Relaxed point defects in YVO4 (I41/a)

Each is one defect in a periodic cell, named by the atoms that it adds and removes. Nearby atoms may have rearranged, and its site needn't be the most stable one. Unless it was free, the lattice is the bulk crystal's, which may come from another functional.

Co in place of one V atom (CoO40V9Y10, charge -3, atomic moments summing to 2.9 μB), loosely relaxed in r2SCAN:
60
Lattice="7.5419 2.514 -5.6017 -2.514 7.5419 -5.6017 7.5419 2.514 5.6017" pbc="T T T"
O 4.276 7.522 -7.905
O 5.76 10.063 -7.932
Y 7.583 6.221 -7.078
V 5.039 8.79 -6.998
O 1.285 8.049 -6.111
O 6.309 7.994 -6.139
O 3.751 9.518 -6.107
O 8.803 9.543 -6.093
O 6.469 10.514 -5.156
O 1.274 5.55 -5.106
O 6.309 5.516 -5.122
O 3.757 7.021 -5.105
O 8.774 7.023 -5.119
O -1.28 7.056 -5.116
O 11.34 10.579 -5.122
Y 2.459 3.715 -4.154
Y 7.544 3.775 -4.206
V -0.001 6.313 -4.213
V 5.034 6.258 -4.214
V 10.027 6.283 -4.189
Y 2.566 8.857 -4.159
Y 7.485 8.86 -4.245
V 10.089 11.318 -4.189
O 5.803 2.543 -3.287
O 4.293 5.005 -3.285
O 9.284 5.002 -3.287
O -0.761 5.053 -3.313
O 5.789 7.518 -3.313
O 0.735 7.57 -3.284
O 10.794 7.565 -3.302
O 9.318 10.041 -3.301
O 3.33 2.548 -2.264
O 1.77 5.032 -2.316
O 6.813 5.022 -2.332
O 11.761 5 -2.267
O 3.259 7.54 -2.316
O 8.298 7.561 -2.301
O 13.291 7.57 -2.295
O 6.824 10.022 -2.29
Y 4.994 8.863 -1.478
V 2.524 1.271 -1.413
V 2.514 6.286 -1.404
V 7.53 6.296 -1.395
V 12.559 6.275 -1.411
Y 10.056 8.799 -1.404
Y 9.997 3.736 -1.327
Y 5.091 3.808 -1.329
O 1.248 1.988 -0.475
O 3.768 5.543 -0.494
O 8.824 5.567 -0.509
O 13.834 5.556 -0.476
O 11.288 7.036 -0.504
O 6.259 7.094 -0.537
O 6.106 4.575 0.443
O 3.742 3.013 0.508
O 11.346 4.534 0.511
Co 7.542 3.772 1.402
Y 5.085 6.229 1.351
O 6.733 2.339 2.356
O 8.354 5.201 2.36

Co in place of one V atom (CoO40V9Y10, charge +1, atomic moments summing to 2.8 μB), loosely relaxed in r2SCAN:
60
Lattice="7.5419 2.514 -5.6017 -2.514 7.5419 -5.6017 7.5419 2.514 5.6017" pbc="T T T"
O 4.303 7.53 -7.91
O 5.765 10.098 -7.883
Y 7.546 6.332 -6.98
V 5.017 8.818 -6.995
O 1.259 8.062 -6.114
O 6.293 8.106 -6.058
O 3.716 9.537 -6.123
O 8.751 9.532 -6.087
O 1.277 5.553 -5.122
O 6.322 5.568 -5.104
O -1.29 7.007 -5.102
O 3.754 7.019 -5.118
O 8.8 7.032 -5.105
O 11.314 10.57 -5.107
Y 2.553 3.813 -4.239
Y 7.542 3.774 -4.208
V -0.001 6.276 -4.207
V 5.034 6.296 -4.205
V 10.081 6.293 -4.209
Y 2.474 8.762 -4.239
Y 7.555 8.774 -4.168
V 10.035 11.308 -4.208
O 5.745 2.538 -3.317
O -0.724 5.005 -3.275
O 4.31 5.013 -3.307
O 9.34 5.008 -3.318
O 0.719 7.56 -3.306
O 5.754 7.569 -3.274
O 10.803 7.565 -3.286
O 9.311 10.037 -3.285
O 3.211 2.524 -2.345
O 1.803 5.012 -2.301
O 6.809 4.988 -2.282
O 11.876 5.018 -2.344
O 3.229 7.558 -2.3
O 8.272 7.555 -2.31
O 13.346 7.565 -2.311
O 6.767 10.036 -2.314
V 2.494 1.252 -1.414
Y 4.998 3.75 -1.436
Y 10.091 3.793 -1.436
V 2.514 6.286 -1.374
V 7.555 6.27 -1.394
V 12.59 6.293 -1.413
Y 5.029 8.752 -1.377
Y 10.059 8.799 -1.409
O 1.222 2.003 -0.519
O 8.854 5.547 -0.522
O 13.863 5.542 -0.52
O 3.82 5.553 -0.487
O 6.28 6.979 -0.454
O 11.31 7.023 -0.509
O 3.82 3.052 0.477
O 11.266 4.493 0.48
O 8.724 3.052 0.553
O 6.357 4.491 0.56
Y 5.016 6.315 1.434
Co 7.544 3.771 1.504
O 6.78 2.436 2.234
O 8.301 5.111 2.23

Co in place of one V atom (CoO112V27Y28, charge -2, atomic moments summing to 3.9 μB), loosely relaxed in r2SCAN:
168
Lattice="0 -5.0279 -11.2035 -2.514 12.5698 -5.6017 12.5698 -2.514 5.6017" pbc="T T T"
V 0.003 6.285 -15.402
O -0.731 5.001 -14.501
O 1.788 4.992 -13.513
O -1.785 7.542 -13.538
Y 0.006 3.768 -12.604
V 2.541 6.272 -12.618
O 3.788 0.52 -11.693
O 1.239 1.986 -11.698
O -1.232 5.508 -11.715
O 3.816 5.542 -11.705
O 1.288 7.005 -11.7
O 3.789 -1.993 -10.701
O 1.235 -0.522 -10.705
O -1.229 3.008 -10.723
O 3.791 3.036 -10.711
O 8.831 3.048 -10.705
O 1.243 4.501 -10.717
O 6.268 4.502 -10.709
O -1.096 8.024 -10.73
Y -0.002 -3.781 -9.81
Y 5.024 -3.773 -9.788
V 2.508 -1.262 -9.793
V 7.537 -1.256 -9.797
Y 0.006 1.254 -9.795
Y 5.029 1.264 -9.795
Y 10.05 1.265 -9.801
V 2.513 3.774 -9.804
V 7.55 3.772 -9.8
Y -0.044 6.338 -9.832
Y 5.043 6.28 -9.8
O 3.252 -5.017 -8.882
O 1.783 -2.545 -8.896
O 6.809 -2.54 -8.892
O 3.249 0.02 -8.893
O 8.277 0.018 -8.888
O 1.78 2.491 -8.899
O 6.809 2.491 -8.895
O 3.251 5.056 -8.904
O 8.27 5.06 -8.901
O 1.776 7.532 -8.905
O -1.741 10.217 -8.878
O 5.784 -5.01 -7.918
O 4.294 -2.534 -7.899
O 9.319 -2.527 -7.91
O 0.742 0.019 -7.91
O 5.764 0.019 -7.906
O 10.793 0.019 -7.912
O -0.733 2.486 -7.912
O 4.289 2.494 -7.908
O 9.318 2.489 -7.91
O 0.74 5.045 -7.909
O 5.763 5.048 -7.9
O -0.722 7.514 -7.887
O 4.28 7.519 -7.921
O 0.774 10.082 -7.892
Y 7.549 -3.776 -6.996
V -0.005 -1.256 -6.998
V 5.027 -1.259 -6.994
V 10.058 -1.255 -7
Y 2.509 1.254 -6.994
Y 7.537 1.269 -6.996
V -0.008 3.777 -7.007
V 5.026 3.774 -6.997
V 10.063 3.767 -6.999
Y 2.5 6.29 -7.01
V -0.001 8.807 -7.009
V 5.008 8.808 -7.021
Y 2.476 -3.808 -6.938
Y 7.582 6.319 -6.942
O 11.34 -7.017 -6.109
O 8.79 -5.549 -6.091
O 1.287 -1.976 -6.118
O 6.322 -1.99 -6.098
O 11.337 -1.999 -6.101
O 3.752 -0.515 -6.098
O 8.781 -0.517 -6.098
O 1.27 3.037 -6.097
O 6.299 3.031 -6.097
O 3.731 4.507 -6.103
O 8.77 4.488 -6.12
O 1.271 8.062 -6.093
O 6.258 8.073 -6.1
O -1.263 9.528 -6.072
O 3.738 9.54 -6.1
O 6.331 -4.51 -5.104
O 11.335 -4.507 -5.109
O 3.809 -3.016 -5.115
O 8.787 -3.03 -5.112
O 1.268 0.527 -5.101
O 6.311 0.521 -5.102
O 3.741 1.997 -5.103
O 8.788 1.987 -5.103
O 1.267 5.548 -5.112
O 6.249 5.526 -5.115
O -1.293 7.019 -5.103
O 3.726 7.018 -5.107
O 8.641 7.058 -5.131
O 1.288 10.584 -5.099
O -1.261 12.051 -5.119
V 5.053 -3.769 -4.196
V 10.059 -3.771 -4.201
Y 2.463 -1.3 -4.173
Y 7.542 -1.255 -4.201
V 10.065 1.236 -4.211
V -0.008 1.281 -4.209
V 5.026 1.259 -4.199
Y 2.507 3.771 -4.207
Y 7.591 3.813 -4.173
V -0.009 6.291 -4.209
V 5.004 6.278 -4.198
Co 10.056 6.284 -4.201
Y 7.588 8.743 -4.231
Y 2.512 8.798 -4.21
O 9.321 -5.037 -3.285
O 5.789 -2.491 -3.284
O 10.794 -2.489 -3.303
O 4.295 -0.01 -3.288
O 9.322 -0.037 -3.301
O 5.756 2.529 -3.287
O 10.811 2.483 -3.292
O 0.731 2.557 -3.297
O 9.278 4.87 -3.277
O -0.741 5.014 -3.297
O 4.262 5.005 -3.284
O 0.734 7.563 -3.298
O 5.757 7.551 -3.302
O 4.294 10.031 -3.296
O 11.843 -5.032 -2.334
O 8.285 -2.486 -2.31
O 1.789 0.025 -2.301
O 6.808 -0.032 -2.298
O 8.263 2.493 -2.302
O 3.244 2.552 -2.297
O 1.768 5.009 -2.304
O 6.764 5.002 -2.288
O 3.25 7.562 -2.307
O 8.258 7.57 -2.284
O 6.803 10.037 -2.304
Y 10.017 3.815 -1.465
Y 10.09 8.759 -1.462
Y 5.027 -1.25 -1.399
Y 10.057 -1.249 -1.401
V 7.531 1.243 -1.381
V 2.519 1.277 -1.381
Y -0.004 3.768 -1.404
Y 5.025 3.768 -1.399
V 2.516 6.282 -1.403
V 7.537 6.278 -1.404
Y 5.047 8.79 -1.403
O 11.29 -2.995 -0.512
O 3.8 0.53 -0.482
O 8.819 0.517 -0.48
O 1.232 2.007 -0.48
O 6.251 1.991 -0.483
O 11.286 2.005 -0.508
O 8.798 5.558 -0.466
O 6.26 7.016 -0.489
O 8.816 -1.994 0.491
O 6.272 -0.519 0.498
O 11.285 -0.494 0.484
O 8.804 3.04 0.488
O 6.252 4.502 0.509
V 7.552 -1.258 1.403
Y 10.058 1.268 1.391
O 11.812 -2.479 2.311
O 8.29 0.023 2.306
O 10.788 0.039 3.294
V 10.062 -1.258 4.193

Co in place of one V atom (CoO112V27Y28, atomic moments summing to 3.8 μB), loosely relaxed in r2SCAN:
168
Lattice="0 -5.0279 -11.2035 -2.514 12.5698 -5.6017 12.5698 -2.514 5.6017" pbc="T T T"
O -0.736 5.009 -14.501
O 1.778 5.007 -13.51
O -1.776 7.573 -13.488
Y 0 -1.257 -12.602
Y -0.003 3.775 -12.604
Y 5.026 3.77 -12.599
V 2.513 6.285 -12.602
O 3.793 0.523 -11.699
O 1.234 1.992 -11.699
O -1.242 5.564 -11.686
O 3.792 5.552 -11.695
O 1.236 7.017 -11.694
O 3.793 -1.991 -10.711
O 1.236 -0.523 -10.709
O -1.235 3.037 -10.711
O 3.793 3.035 -10.709
O 8.824 3.036 -10.708
O 1.238 4.499 -10.712
O 6.265 4.506 -10.708
O -1.171 8.058 -10.612
Y 0.001 -3.771 -9.796
V 2.514 -1.258 -9.804
Y -0.001 1.256 -9.804
Y 5.029 1.255 -9.805
V 2.515 3.769 -9.802
V 7.545 3.773 -9.803
Y 0.005 6.271 -9.784
Y 5.03 6.284 -9.8
O -1.773 10.142 -8.99
O 3.247 -5.005 -8.893
O 1.78 -2.536 -8.898
O 6.807 -2.536 -8.898
O 3.249 0.021 -8.898
O 8.28 0.022 -8.907
O 1.778 2.492 -8.898
O 6.809 2.493 -8.899
O 3.248 5.049 -8.896
O 8.279 5.051 -8.896
O 1.779 7.523 -8.889
O 5.761 -5.006 -7.907
O 4.295 -2.536 -7.911
O 9.319 -2.534 -7.91
O 0.734 0.022 -7.912
O 5.767 0.02 -7.915
O 10.789 0.023 -7.909
O -0.734 2.488 -7.905
O 4.291 2.493 -7.914
O 9.325 2.49 -7.915
O 0.741 5.043 -7.899
O 5.763 5.049 -7.909
O -0.738 7.508 -7.887
O 4.296 7.521 -7.905
O 0.724 10.069 -7.92
V 10.056 -6.28 -6.995
Y 2.521 -3.768 -6.99
Y 7.541 -3.77 -7.001
V 0.007 -1.257 -7.001
V 5.033 -1.257 -7.008
V 10.056 -1.257 -7.004
Y 2.511 1.259 -7.006
Y 7.545 1.256 -7.009
V -0.001 3.766 -6.997
V 5.025 3.77 -7.007
V 10.049 3.77 -7.004
Y 2.515 6.286 -6.997
Y 7.534 6.283 -6.99
V 0.001 8.792 -7
V 5.029 8.8 -6.999
O 11.334 -7.016 -6.091
O 8.778 -5.545 -6.09
O 1.29 -1.996 -6.115
O 6.309 -1.989 -6.098
O 11.333 -1.991 -6.095
O 3.756 -0.516 -6.106
O 8.777 -0.524 -6.098
O 1.276 3.034 -6.091
O 6.301 3.029 -6.105
O 3.747 4.503 -6.098
O 8.765 4.508 -6.117
O 1.281 8.067 -6.089
O 6.307 8.069 -6.09
O -1.287 9.539 -6.116
O 3.749 9.534 -6.094
O 6.308 -4.506 -5.103
O 11.336 -4.505 -5.099
O 3.767 -3.033 -5.115
O 8.777 -3.035 -5.106
O 1.274 0.52 -5.113
O 6.308 0.524 -5.11
O 3.748 1.989 -5.11
O 8.782 1.991 -5.116
O 6.289 5.546 -5.116
O 1.278 5.551 -5.104
O -1.279 7.02 -5.107
O 3.748 7.021 -5.103
O 1.276 10.577 -5.11
O -1.28 12.046 -5.102
O 8.713 7.025 -5.012
V 5.031 -3.773 -4.196
V 10.052 -3.77 -4.199
Y 2.527 -1.252 -4.218
Y 7.541 -1.256 -4.201
V 0.002 1.259 -4.203
V 5.028 1.257 -4.204
V 10.053 1.253 -4.203
Y 2.515 3.771 -4.2
Y 7.53 3.765 -4.22
V -0.001 6.287 -4.199
V 5.024 6.287 -4.197
Co 10.056 6.285 -4.2
Y 2.514 8.8 -4.197
Y 7.538 8.813 -4.181
V 0.003 11.315 -4.2
O 9.314 4.943 -3.388
O 9.323 -5.048 -3.29
O 5.762 -2.492 -3.291
O 10.79 -2.495 -3.289
O 4.298 -0.019 -3.294
O 9.321 -0.025 -3.298
O 0.734 2.537 -3.296
O 5.757 2.534 -3.294
O 10.795 2.519 -3.286
O -0.735 5.008 -3.294
O 4.293 5.006 -3.292
O 0.733 7.566 -3.293
O 5.764 7.56 -3.287
O 4.294 10.036 -3.293
O 11.832 -5.058 -2.285
O 8.276 -2.492 -2.305
O 1.783 -0.022 -2.308
O 6.806 -0.023 -2.307
O 3.248 2.536 -2.305
O 8.273 2.533 -2.312
O 1.779 5.007 -2.306
O 6.82 5.013 -2.32
O 3.247 7.564 -2.306
O 8.283 7.576 -2.286
O 6.801 10.042 -2.296
Y 5.024 -1.257 -1.402
Y 10.055 -1.26 -1.399
V 2.514 1.257 -1.4
V 7.542 1.256 -1.403
Y 5.032 3.773 -1.402
Y 10.058 3.763 -1.412
V 2.513 6.286 -1.4
V 7.543 6.292 -1.402
Y 10.053 8.809 -1.409
O 11.298 -3.048 -0.48
O 3.791 0.522 -0.493
O 8.821 0.524 -0.496
O 1.235 1.99 -0.494
O 6.263 1.991 -0.495
O 11.291 1.991 -0.491
O 8.83 5.548 -0.516
O 6.263 7.018 -0.491
O 8.816 -1.985 0.494
O 6.261 -0.523 0.494
O 11.29 -0.524 0.493
O 8.821 3.037 0.489
O 6.268 4.505 0.488
V 7.539 -1.253 1.402
Y 5.027 1.257 1.398
Y 10.055 1.258 1.401
V 7.542 3.767 1.398
Y 10.058 6.285 1.393
O 11.831 -2.518 2.318
O 8.274 0.024 2.309
O 10.787 0.027 3.301

Co in place of one V atom (CoO112V27Y28, charge +2, atomic moments summing to 1.8 μB), relaxed in r2SCAN:
168
Lattice="0 -5.0279 -11.2035 -2.514 12.5698 -5.6017 12.5698 -2.514 5.6017" pbc="T T T"
O -0.732 5.015 -14.493
O 1.775 5.017 -13.512
O -1.775 7.58 -13.498
Y -0.005 3.78 -12.605
Y 5.017 3.774 -12.603
V 2.498 6.294 -12.598
O 3.796 0.524 -11.702
O 1.232 1.995 -11.697
O -1.244 5.6 -11.667
O 3.779 5.555 -11.693
O 1.208 7.023 -11.689
O 3.796 -1.988 -10.731
O 1.236 -0.518 -10.723
O 3.792 3.033 -10.715
O 8.816 3.031 -10.713
O -1.239 3.065 -10.701
O 1.234 4.501 -10.712
O 6.261 4.504 -10.72
O -1.322 8.047 -10.686
Y 0 -3.761 -9.797
V 2.519 -1.252 -9.82
Y -0.01 1.261 -9.801
Y 5.033 1.253 -9.81
Y 10.064 1.257 -9.798
V 2.513 3.765 -9.803
V 7.537 3.772 -9.807
Y 0.026 6.245 -9.765
Y 5.015 6.287 -9.805
O 3.25 -5.002 -8.906
O 1.78 -2.525 -8.91
O 6.808 -2.527 -8.9
O 3.247 0.021 -8.906
O 8.282 0.021 -8.904
O 1.773 2.493 -8.897
O 6.81 2.494 -8.901
O 3.24 5.044 -8.894
O 8.279 5.045 -8.899
O 1.778 7.516 -8.887
O -1.76 9.998 -8.923
O 5.748 -5.005 -7.906
O 4.295 -2.53 -7.928
O 9.323 -2.538 -7.911
O 0.721 0.023 -7.908
O 5.77 0.021 -7.924
O 10.79 0.022 -7.904
O -0.741 2.498 -7.905
O 4.288 2.492 -7.922
O 9.335 2.495 -7.906
O 0.732 5.044 -7.9
O 5.761 5.044 -7.926
O -0.744 7.506 -7.9
O 4.303 7.52 -7.902
O 0.688 10.068 -7.94
V 10.05 -6.277 -6.991
Y 7.532 -3.765 -7.007
Y 2.536 -3.748 -7.044
V 0.01 -1.265 -7.003
V 5.035 -1.254 -7.02
V 10.053 -1.259 -7.003
Y 2.512 1.259 -7.014
Y 7.548 1.253 -7.014
V 0.003 3.762 -6.992
V 5.023 3.766 -7.016
V 10.046 3.786 -7.004
Y 2.522 6.287 -6.994
Y 7.519 6.269 -7.041
V -0.008 8.788 -7.002
V 5.037 8.795 -6.992
O 11.329 -7.018 -6.081
O 8.77 -5.543 -6.091
O 1.298 -1.998 -6.111
O 6.295 -1.992 -6.097
O 11.332 -1.985 -6.087
O 3.757 -0.523 -6.109
O 8.776 -0.525 -6.094
O 1.281 3.033 -6.089
O 6.302 3.037 -6.106
O 3.763 4.508 -6.095
O 8.758 4.515 -6.109
O 1.282 8.075 -6.1
O 6.329 8.066 -6.086
O -1.286 9.538 -6.104
O 3.754 9.533 -6.095
O 6.287 -4.505 -5.11
O 11.332 -4.5 -5.112
O 3.711 -3.059 -5.115
O 8.772 -3.035 -5.112
O 1.281 0.515 -5.119
O 6.307 0.526 -5.119
O 3.751 1.985 -5.119
O 8.775 1.994 -5.118
O 1.287 5.555 -5.105
O 6.344 5.575 -5.116
O -1.269 7.021 -5.104
O 3.766 7.025 -5.108
O 8.866 7.037 -5.086
O 1.27 10.58 -5.122
O -1.287 12.05 -5.104
V 5.009 -3.778 -4.204
V 10.049 -3.768 -4.204
Y 7.533 -1.257 -4.203
Y 2.553 -1.23 -4.241
V 0.011 1.241 -4.199
V 5.029 1.257 -4.213
V 10.045 1.271 -4.196
Y 7.506 3.745 -4.241
Y 2.525 3.77 -4.203
V 0.008 6.283 -4.193
V 5.047 6.296 -4.207
Co 10.057 6.285 -4.198
Y 2.513 8.803 -4.201
Y 7.517 8.84 -4.166
V 0 11.315 -4.204
O 9.319 -5.053 -3.302
O 5.734 -2.496 -3.303
O 10.78 -2.496 -3.287
O 4.299 -0.023 -3.303
O 9.317 -0.01 -3.295
O 0.738 2.521 -3.297
O 5.761 2.538 -3.305
O 10.768 2.57 -3.289
O -0.729 5.006 -3.288
O 4.326 5.012 -3.305
O 9.302 5.091 -3.318
O 0.734 7.565 -3.288
O 5.768 7.569 -3.287
O 4.293 10.039 -3.295
O 11.832 -5.058 -2.297
O 8.268 -2.496 -2.308
O 1.781 -0.042 -2.32
O 6.806 -0.016 -2.313
O 3.253 2.53 -2.315
O 8.28 2.555 -2.319
O 1.791 5.01 -2.315
O 6.859 5.019 -2.341
O 3.246 7.564 -2.311
O 8.289 7.584 -2.3
O 6.807 10.044 -2.303
Y 5.024 -1.262 -1.408
Y 10.053 -1.264 -1.402
V 2.513 1.248 -1.419
V 7.55 1.265 -1.416
Y 10.078 3.746 -1.364
Y 0.003 3.774 -1.406
Y 5.039 3.774 -1.413
V 2.513 6.289 -1.401
V 7.559 6.297 -1.405
Y 10.042 8.82 -1.369
O 11.298 -3.081 -0.465
O 3.789 0.521 -0.502
O 8.823 0.529 -0.503
O 1.237 1.983 -0.504
O 6.272 1.994 -0.501
O 11.297 1.983 -0.475
O 8.838 5.55 -0.508
O 6.266 7.011 -0.502
O 8.818 -1.984 0.493
O 11.295 -0.554 0.499
O 6.258 -0.521 0.485
O 8.831 3.031 0.495
O 6.276 4.503 0.475
V 7.533 -1.251 1.399
Y 10.059 1.244 1.408
Y 5.034 1.26 1.388
V 7.548 3.77 1.395
O 11.859 -2.569 2.314
O 8.267 0.023 2.309
O 10.792 0.01 3.294

Co in place of one V atom (CoO112V27Y28, charge -1, atomic moments summing to 4.8 μB), relaxed in r2SCAN:
168
Lattice="0 -5.0279 -11.2035 -2.514 12.5698 -5.6017 12.5698 -2.514 5.6017" pbc="T T T"
O -0.732 5.004 -14.497
O 1.784 5 -13.511
O -1.784 7.553 -13.528
Y 0.002 3.769 -12.603
V 2.526 6.278 -12.61
O 3.789 0.523 -11.695
O 1.237 1.991 -11.698
O -1.238 5.53 -11.707
O 3.804 5.547 -11.7
O 1.26 7.013 -11.701
O 3.792 -1.992 -10.705
O 1.237 -0.521 -10.709
O -1.235 3.022 -10.716
O 3.79 3.038 -10.711
O 8.824 3.039 -10.705
O 1.237 4.506 -10.714
O 6.266 4.504 -10.71
O -1.164 8.05 -10.73
Y 0.001 -3.776 -9.81
Y 5.026 -3.773 -9.795
V 2.513 -1.258 -9.8
V 7.539 -1.257 -9.798
Y 0.004 1.256 -9.803
Y 5.025 1.259 -9.798
Y 10.054 1.257 -9.799
V 2.511 3.775 -9.805
V 7.546 3.772 -9.802
Y -0.026 6.316 -9.818
Y 5.035 6.282 -9.8
O 3.251 -5.012 -8.893
O 1.781 -2.539 -8.902
O 6.807 -2.539 -8.894
O 3.248 0.021 -8.895
O 8.274 0.019 -8.89
O 1.781 2.494 -8.899
O 6.807 2.493 -8.895
O 3.251 5.052 -8.901
O 8.275 5.054 -8.902
O 1.78 7.527 -8.901
O -1.765 10.148 -8.876
O 5.773 -5.009 -7.912
O 4.295 -2.533 -7.905
O 9.321 -2.532 -7.909
O 0.737 0.024 -7.914
O 5.762 0.022 -7.906
O 10.792 0.019 -7.908
O -0.734 2.488 -7.911
O 4.293 2.494 -7.907
O 9.32 2.487 -7.912
O 0.738 5.046 -7.91
O 5.762 5.048 -7.906
O -0.72 7.509 -7.887
O 4.285 7.521 -7.915
O 0.754 10.076 -7.899
Y 2.495 -3.786 -6.977
Y 7.546 -3.773 -7.002
V 0 -1.257 -7.006
V 5.027 -1.258 -6.997
V 10.056 -1.256 -7.002
Y 2.513 1.255 -6.998
Y 7.539 1.263 -6.996
V -0.003 3.774 -7.007
V 5.027 3.774 -6.998
V 10.057 3.769 -7.005
Y 2.506 6.285 -7.008
Y 7.56 6.3 -6.978
V -0.001 8.801 -7.001
V 5.019 8.802 -7.011
O 11.335 -7.016 -6.102
O 8.783 -5.551 -6.096
O 1.29 -1.974 -6.117
O 6.315 -1.991 -6.096
O 11.335 -1.993 -6.099
O 3.753 -0.518 -6.097
O 8.778 -0.521 -6.096
O 1.275 3.037 -6.098
O 6.301 3.034 -6.096
O 3.74 4.507 -6.098
O 8.766 4.488 -6.118
O 1.278 8.065 -6.09
O 6.284 8.068 -6.1
O -1.272 9.529 -6.08
O 3.744 9.536 -6.098
O 6.319 -4.507 -5.107
O 11.335 -4.505 -5.111
O 3.777 -3.026 -5.113
O 8.781 -3.035 -5.11
O 1.274 0.528 -5.105
O 6.306 0.52 -5.104
O 3.747 1.996 -5.105
O 8.781 1.986 -5.104
O 1.273 5.55 -5.108
O 6.28 5.539 -5.111
O -1.284 7.019 -5.102
O 3.739 7.018 -5.109
O 8.708 7.033 -5.13
O 1.284 10.58 -5.104
O -1.269 12.047 -5.112
V 5.038 -3.769 -4.201
V 10.059 -3.77 -4.203
Y 2.484 -1.282 -4.188
Y 7.543 -1.256 -4.202
V 10.059 1.247 -4.203
V -0.004 1.267 -4.205
V 5.026 1.259 -4.198
Y 2.511 3.773 -4.204
Y 7.572 3.795 -4.187
V -0.004 6.288 -4.202
V 5.017 6.281 -4.201
Co 10.056 6.285 -4.202
Y 2.515 8.798 -4.202
Y 7.568 8.765 -4.217
V 0.002 11.311 -4.2
O 9.321 -5.042 -3.295
O 5.775 -2.491 -3.29
O 10.793 -2.49 -3.299
O 4.292 -0.016 -3.29
O 9.321 -0.031 -3.296
O 0.733 2.546 -3.296
O 5.76 2.533 -3.289
O 10.8 2.51 -3.292
O 9.304 4.936 -3.275
O -0.738 5.01 -3.295
O 4.278 5.006 -3.289
O 0.735 7.563 -3.295
O 5.758 7.557 -3.299
O 4.294 10.033 -3.296
O 11.84 -5.041 -2.326
O 8.279 -2.491 -2.31
O 1.784 0.001 -2.304
O 6.806 -0.027 -2.304
O 3.247 2.544 -2.304
O 8.27 2.514 -2.302
O 1.775 5.009 -2.305
O 6.785 5.007 -2.296
O 3.25 7.562 -2.306
O 8.258 7.573 -2.284
O 6.805 10.037 -2.306
Y 5.028 -1.252 -1.4
Y 10.056 -1.256 -1.4
V 7.536 1.249 -1.39
V 2.517 1.266 -1.392
Y -0.002 3.773 -1.401
Y 5.025 3.769 -1.398
Y 10.039 3.791 -1.425
V 2.514 6.285 -1.401
V 7.538 6.283 -1.397
Y 5.036 8.796 -1.404
Y 10.071 8.781 -1.427
O 11.295 -3.017 -0.505
O 3.795 0.527 -0.488
O 8.818 0.516 -0.487
O 1.235 2.001 -0.49
O 6.258 1.99 -0.488
O 11.291 1.995 -0.5
O 8.808 5.555 -0.475
O 6.257 7.018 -0.487
O 8.821 -1.995 0.492
O 6.268 -0.524 0.496
O 11.289 -0.508 0.488
O 8.811 3.037 0.494
O 6.257 4.503 0.502
V 7.549 -1.261 1.4
Y 10.055 1.264 1.395
O 11.824 -2.508 2.309
O 8.282 0.021 2.305
O 10.79 0.031 3.293
V 10.06 -1.257 4.194
